Trigonal Tl5In3Te4 from first principles

This crystal was modelled from In2Te (P-3m1; itself a constructed crystal) by replacing 62.5% of the In by Tl in an ordered pattern.

How was it computed?
We optimised the atoms and lattice with plane-wave r2SCAN in VASP, keeping the symmetry. For comparison we relaxed it with PBEsol (VASP) and the machine-learned potential PET-OMAD-S.

Computing times, on virtual CPUs of a shared Intel Xeon server
Method | k-points | One run
r2SCAN (VASP) | 5×4×4 | not given
r2SCAN (GPAW) | 5×4×4 | 15 min on 6 CPUs
PBEsol (VASP) | 5×4×4 | not given
mBEEF (VASP) | 5×4×4 | not given
HSE06 (VASP) | 3×2×2 | not given
HSE12s (VASP) | 3×2×2 | not given
PET-OMAD-S | n/a | under 1 s on 1 CPU
One run is the wall time to compute the 12-atom cell from scratch, at fixed geometry with those k-points, plus any analysis of its bands, orbitals and charges, which differs between methods.

Where are the atoms?
The crystal is trigonal, P3m1 (No. 156), with a = 9.462 Å, c = 5.361 Å. Its sites are Tl 3d (0.1554, 0.3107, 0.329), 1c (2/3, 1/3, 0.329), 1b (1/3, 2/3, 0.672); In 3d (0.3474, 0.1737, 0.699); Te 1a (0, 0, 0.960), 3d (0.5026, 0.0052, 0.986).

What is known of its stability?
At 0 K, PET-OMAD-S finds no imaginary vibration in a supercell of 24 atoms. Its r2SCAN energy of mixing from In2Te and Tl2Te in the P-3m1 structure is +6 meV/atom.

What does the calculation predict?
Method | Formation energy (eV/atom) | Volume per atom (Å³) | Bulk modulus (GPa)
r2SCAN | −0.317 | 34.64 | n/a
PBEsol | −0.196 | 32.24 | n/a
PET-OMAD-S | −0.200 | 32.03 | 25

It has no band gap in r2SCAN.